Relaxed surfaces of Y2Ni2GeGa7 (Amm2)

Miller indices refer to the conventional cell with roughly a = 6.5 Å, b = 4.1 Å, c = 15.2 Å. A slab's termination, or an adsorbate's site, needn't be the most stable one. Unless it was free, the lattice is the bulk crystal's, which may come from another functional.

A (211) slab (35 Ga, 5 Ge, 10 Ni and 10 Y atoms), relaxed in r2SCAN with the first 16 atoms held:
60
Lattice="7.8248 0 0 -2.1323 10.2626 0 0 0 26.8554" pbc="T T F"
Ni 3.222 0.669 11.463
Ga 2.205 2.921 11.636
Ga 3.504 5.248 12.697
Ni 2.425 7.482 12.863
Y 5.067 2.679 13.136
Ga 4.648 7.944 13.248
Ga 2.437 9.944 13.219
Ga 6.224 5.637 13.378
Ga 7.29 0.422 13.479
Ga 2.205 1.247 13.646
Ge -0.041 3.243 13.606
Y -0.406 8.52 13.727
Ni 2.156 3.7 13.986
Ga 1.139 5.951 14.159
Ga 2.437 8.278 15.22
Ni 3.491 0.25 15.387
Ga 3.541 9.406 7.712
Ga 6.874 1.656 7.931
Ga 4.597 3.718 7.958
Ni 4.621 1.303 8.103
Ga -0.52 4.4 8.323
Y 5.018 6.719 8.253
Ga -1.608 9.643 8.342
Ga 2.182 5.372 8.497
Ge 0.01 7.252 8.46
Y 1.83 2.305 8.762
Ga 1.029 9.889 8.774
Ni 2.203 7.743 8.942
Ga 4.606 2.241 10.218
Ni 3.458 4.457 10.365
Ga 5.711 4.824 10.652
Ga 3.496 6.886 10.734
Y 3.961 9.867 10.722
Ga 7.29 2.552 10.763
Ga -1.556 7.643 10.858
Ge 1.052 0.168 11.017
Ga 1.142 8.475 11.058
Y 0.662 5.467 11.257
Y 3.999 5.744 15.575
Ga 5.682 0.784 15.826
Ga 3.516 2.719 15.819
Ga 6.202 3.492 16.043
Ga 5.139 8.724 16.022
Ga 1.166 4.312 16.127
Y 0.705 1.332 16.153
Ge -1.112 6.374 16.225
Ni 1.119 6.729 16.485
Ga 0.04 8.959 16.647
Ni 2.398 3.432 17.914
Ga 3.602 1.283 18.076
Y 2.827 8.879 18.104
Ga 2.495 5.808 18.34
Ga 6.22 1.645 18.461
Ga 4.612 3.918 18.476
Y -0.331 4.506 18.615
Ga 5.16 6.682 18.589
Ge 5.555 9.603 18.799
Ni -0.042 9.895 18.755
Ga 0.055 7.497 18.946
Ga 1.097 1.809 19.169

A (001) slab (14 Ga, 2 Ge, 4 Ni and 4 Y atoms), relaxed in r2SCAN with the first 9 atoms held:
24
Lattice="4.0847 0 0 0 6.5672 0 0 0 29.3432" pbc="T T F"
Y 2.042 0 12.389
Ga 2.042 3.284 13.06
Ga 0 1.707 14.14
Ga 0 4.86 14.14
Ge 2.042 0 15.204
Y 2.042 3.284 15.929
Ga 0 1.308 16.978
Ga 0 5.259 16.978
Ni 2.042 0 17.479
Ge 0 0 7.713
Y 0 3.284 8.498
Ga 2.042 1.268 9.323
Ga 2.042 5.299 9.323
Ni 0 0 10.085
Ni 2.042 3.284 10.716
Ga 0 1.985 11.347
Ga 0 4.582 11.347
Ni 0 3.284 18.41
Ga 2.042 1.973 18.81
Ga 2.042 4.594 18.81
Y 0 0 19.989
Ga 0 3.284 20.911
Ga 2.042 1.792 21.475
Ga 2.042 4.775 21.475

A (010) slab (35 Ga, 5 Ge, 10 Ni and 10 Y atoms), relaxed in r2SCAN:
60
Lattice="6.5672 0 0 0 15.107 0 0 0 23.4695" pbc="T T F"
Ge 0 1.092 7.536
Ga 1.967 4.774 7.543
Ga 4.6 4.774 7.543
Ga 1.312 10.36 7.461
Ga 5.255 10.36 7.461
Ga 3.284 13.981 7.548
Y 3.284 1.903 7.716
Ga 1.872 7.501 7.654
Ga 4.696 7.501 7.654
Y 0 13.259 7.703
Ni 0 3.362 7.76
Ni 3.284 11.674 7.77
Ge 0 8.655 9.384
Ga 1.654 0.022 9.592
Ga 4.913 0.022 9.592
Ga 1.305 2.804 9.693
Ga 5.262 2.804 9.693
Y 0 5.758 9.691
Ga 3.284 6.431 9.728
Y 3.284 9.41 9.699
Ni 0 10.921 9.749
Ga 1.972 12.315 9.688
Ga 4.595 12.315 9.688
Ni 3.284 4.124 9.759
Ge 0 1.068 11.735
Y 3.284 1.78 11.735
Ni 0 3.35 11.735
Ga 1.973 4.759 11.735
Ga 4.595 4.759 11.735
Ga 1.62 7.585 11.735
Ga 4.948 7.585 11.735
Ga 1.297 10.374 11.735
Ga 5.271 10.374 11.735
Ni 3.284 11.73 11.735
Y 0 13.355 11.735
Ga 3.284 14.03 11.735
Ni 3.284 4.124 13.71
Ga 3.284 6.431 13.741
Ni 0 10.921 13.72
Ga 1.305 2.804 13.776
Ga 5.262 2.804 13.776
Y 0 5.758 13.779
Y 3.284 9.41 13.771
Ga 1.972 12.315 13.781
Ga 4.595 12.315 13.781
Ga 1.654 0.022 13.877
Ga 4.913 0.022 13.877
Ge 0 8.655 14.085
Ni 0 3.362 15.71
Ni 3.284 11.674 15.699
Y 3.284 1.903 15.754
Ga 1.872 7.501 15.815
Ga 4.696 7.501 15.815
Y 0 13.259 15.767
Ge 0 1.092 15.933
Ga 1.967 4.774 15.926
Ga 4.6 4.774 15.926
Ga 3.284 13.981 15.922
Ga 1.312 10.36 16.009
Ga 5.255 10.36 16.009

A (015) slab (35 Ga, 5 Ge, 10 Ni and 10 Y atoms), relaxed in r2SCAN with the first 23 atoms held:
60
Lattice="6.5672 0 0 0 12.7018 0 0 0 26.8457" pbc="T T F"
Ni 3.284 4.555 11.362
Ni 0 2.419 11.908
Ge 0 10.484 12.508
Ga 1.308 0.479 12.72
Ga 5.259 0.479 12.72
Y 0 5.526 12.675
Ga 1.707 8.209 12.867
Ga 4.86 8.209 12.867
Ga 1.982 3.249 13.031
Ga 4.586 3.249 13.031
Y 3.284 10.915 13.092
Ga 3.284 5.925 13.214
Ni 3.284 1.271 13.791
Ni 0 11.837 14.337
Ge 0 7.2 14.937
Y 0 2.242 15.104
Ga 1.308 9.897 15.149
Ga 5.259 9.897 15.149
Ga 1.707 4.925 15.297
Ga 4.86 4.925 15.297
Y 3.284 7.631 15.521
Ga 1.982 12.667 15.46
Ga 4.586 12.667 15.46
Ge 0 4.533 7.49
Ga 1.266 6.997 7.84
Ga 5.301 6.997 7.84
Ga 1.52 2.079 7.881
Ga 5.048 2.079 7.881
Ga 3.284 12.299 7.945
Ga 1.953 9.816 8.046
Ga 4.614 9.816 8.046
Y 0 12.061 7.951
Y 3.284 4.677 8.226
Ni 3.284 7.85 8.74
Ni 0 5.649 9.651
Ge 0 1.094 10.088
Y 0 8.792 10.231
Ga 1.312 3.726 10.27
Ga 5.255 3.726 10.27
Ga 1.757 11.472 10.415
Ga 4.811 11.472 10.415
Ga 2 6.529 10.536
Ga 4.567 6.529 10.536
Y 3.284 1.458 10.629
Ga 3.284 9.181 10.671
Ga 3.284 2.601 15.654
Ni 3.284 10.71 16.074
Ni 0 8.589 16.77
Ni 0 4.602 17.063
Y 0 11.685 17.49
Ga 1.25 6.564 17.667
Ga 5.318 6.564 17.667
Ga 1.975 1.311 17.871
Ga 4.593 1.311 17.871
Y 3.284 4.38 17.855
Ga 1.947 9.386 17.934
Ga 4.62 9.386 17.934
Ge 0 2.736 18.33
Ni 3.284 7.445 18.259
Ga 3.284 11.726 18.296
